Relaxed surfaces of Li4Hf3S8 (R-3m)

Miller indices refer to the conventional cell with roughly a = 7.3 Å, c = 18.3 Å. A slab's termination, or an adsorbate's site, needn't be the most stable one. Unless it was free, the lattice is the bulk crystal's, which may come from another functional.

A (0001) slab (6 Hf, 8 Li and 16 S atoms), relaxed in r2SCAN+rVV10 with the first 12 atoms held:
30
Lattice="7.3065 0 0 -3.6532 6.3276 0 0 0 26.9433" pbc="T T F"
S -1.777 3.192 11.901
S 1.777 3.192 11.901
S 0 6.27 11.901
S 0 0 11.978
Li 1.827 1.055 13.472
Li 5.48 1.055 13.472
Li 0 4.218 13.472
Li 3.653 4.218 13.472
S 3.653 2.109 14.966
S 0 2.166 15.043
S -1.777 5.244 15.043
S 1.777 5.244 15.043
Li 3.626 0.235 8.16
Li 5.262 3.07 8.16
S 5.619 0.974 8.993
S -0.026 4.233 8.952
S 1.731 1.031 9.087
S 3.625 4.313 9.087
Hf 0.025 2.118 10.489
Hf 1.832 5.247 10.489
Hf -1.844 5.283 10.486
Hf -1.804 3.146 16.464
Hf 1.787 3.186 16.455
Hf 0.027 6.317 16.464
S 5.454 1.069 17.847
S 1.882 1.125 17.904
S 3.62 4.135 17.904
S -0.03 4.236 17.963
Li -2.057 5.406 18.809
Li 3.703 2.08 18.931

A (10-11) slab (12 Hf, 16 Li and 32 S atoms), relaxed in r2SCAN+rVV10 with the first 22 atoms held:
60
Lattice="7.3065 0 0 0 12.6664 0 0 0 26.9328" pbc="T T F"
S 0 2.165 11.895
S 3.653 8.498 11.895
S 3.653 2.111 11.974
S 1.876 5.194 11.974
S 5.43 5.194 11.974
S 0 8.444 11.974
S 1.777 11.527 11.974
S 5.529 11.527 11.974
Li 1.827 1.054 13.466
Li 5.48 1.054 13.466
Hf 3.653 4.22 13.466
Li 1.827 7.387 13.466
Li 5.48 7.387 13.466
Hf 0 10.553 13.466
S 1.876 3.247 14.959
S 5.43 3.247 14.959
S 0 6.276 15.038
S 3.653 6.329 14.958
S 1.777 9.58 14.959
S 5.529 9.58 14.959
S 3.653 12.609 15.038
S 0 12.663 14.958
Hf 3.758 8.405 7.911
Li 7.305 0.04 8.067
Li 1.852 5.174 8.094
S 1.819 7.498 8.725
S 5.499 7.411 8.948
S 3.674 10.511 8.945
S 1.851 1.012 9.021
S 5.464 1.043 9.013
S 0.002 4.23 9.035
S 3.646 4.154 9.032
S 0.005 10.406 9.043
Li 3.672 0.198 10.322
Hf 1.779 2.995 10.332
Hf 5.524 3.04 10.303
Li 7.297 0.16 10.586
Li 3.677 6.092 10.611
Hf 1.809 9.607 10.582
Hf 5.52 9.595 10.585
Li 7.288 5.953 10.749
Li 3.635 8.82 16.184
Li 3.644 1.947 16.347
Hf 1.867 5.179 16.348
Li 0.023 8.681 16.322
Hf 5.462 5.166 16.35
Li 0.018 1.91 16.61
Hf 1.871 11.734 16.63
Hf 5.432 11.779 16.601
S 1.81 1.065 17.92
S 5.504 1.096 17.912
S 3.658 4.367 17.889
S 3.655 10.543 17.898
S 7.299 10.619 17.901
S 0.021 4.263 17.988
S 1.846 7.363 17.984
S 5.472 7.276 18.208
Li 5.506 9.6 18.838
Li 3.652 2.067 18.866
Hf 0.105 6.369 19.022

A (0001) slab (9 Hf, 12 Li and 24 S atoms), relaxed in r2SCAN+rVV10 with the first 19 atoms held:
45
Lattice="7.3065 0 0 -3.6532 6.3276 0 0 0 32.9149" pbc="T T F"
Li 1.827 1.055 13.472
Li 5.48 1.055 13.472
Li 0 4.218 13.472
Li 3.653 4.218 13.472
S 3.653 2.109 14.966
S 0 2.166 15.043
S -1.777 5.244 15.043
S 1.777 5.244 15.043
Hf 3.653 0 16.457
Hf -1.827 3.164 16.457
Hf 1.827 3.164 16.457
S 1.876 1.083 17.872
S 5.43 1.083 17.872
S 0 4.218 17.949
S 3.653 4.161 17.872
Li 0 2.109 19.443
Li 3.653 2.109 19.443
Li -1.827 5.273 19.443
Li 1.827 5.273 19.443
Li 3.624 0.236 8.157
Li 5.261 3.071 8.157
S 5.618 0.975 8.985
S -0.031 4.237 8.952
S 1.731 1.027 9.087
S 3.629 4.315 9.087
Hf 0.028 2.12 10.48
Hf 1.831 5.244 10.48
Hf -1.847 5.285 10.498
S -1.772 3.181 11.897
S 1.776 3.193 11.904
S 0.012 6.272 11.897
S 7.28 0.015 11.974
S 7.278 0.016 20.95
S 3.661 0.045 21.014
S 1.867 3.141 21.019
S 5.445 3.134 21.014
Hf 1.847 1.035 22.43
Hf 5.434 1.081 22.439
Hf 3.68 4.21 22.43
S -1.852 5.287 23.814
S -0.032 2.024 23.881
S 3.616 2.131 23.935
S 1.884 5.343 23.881
Li 1.594 3.298 24.784
Li -3.599 6.296 24.906
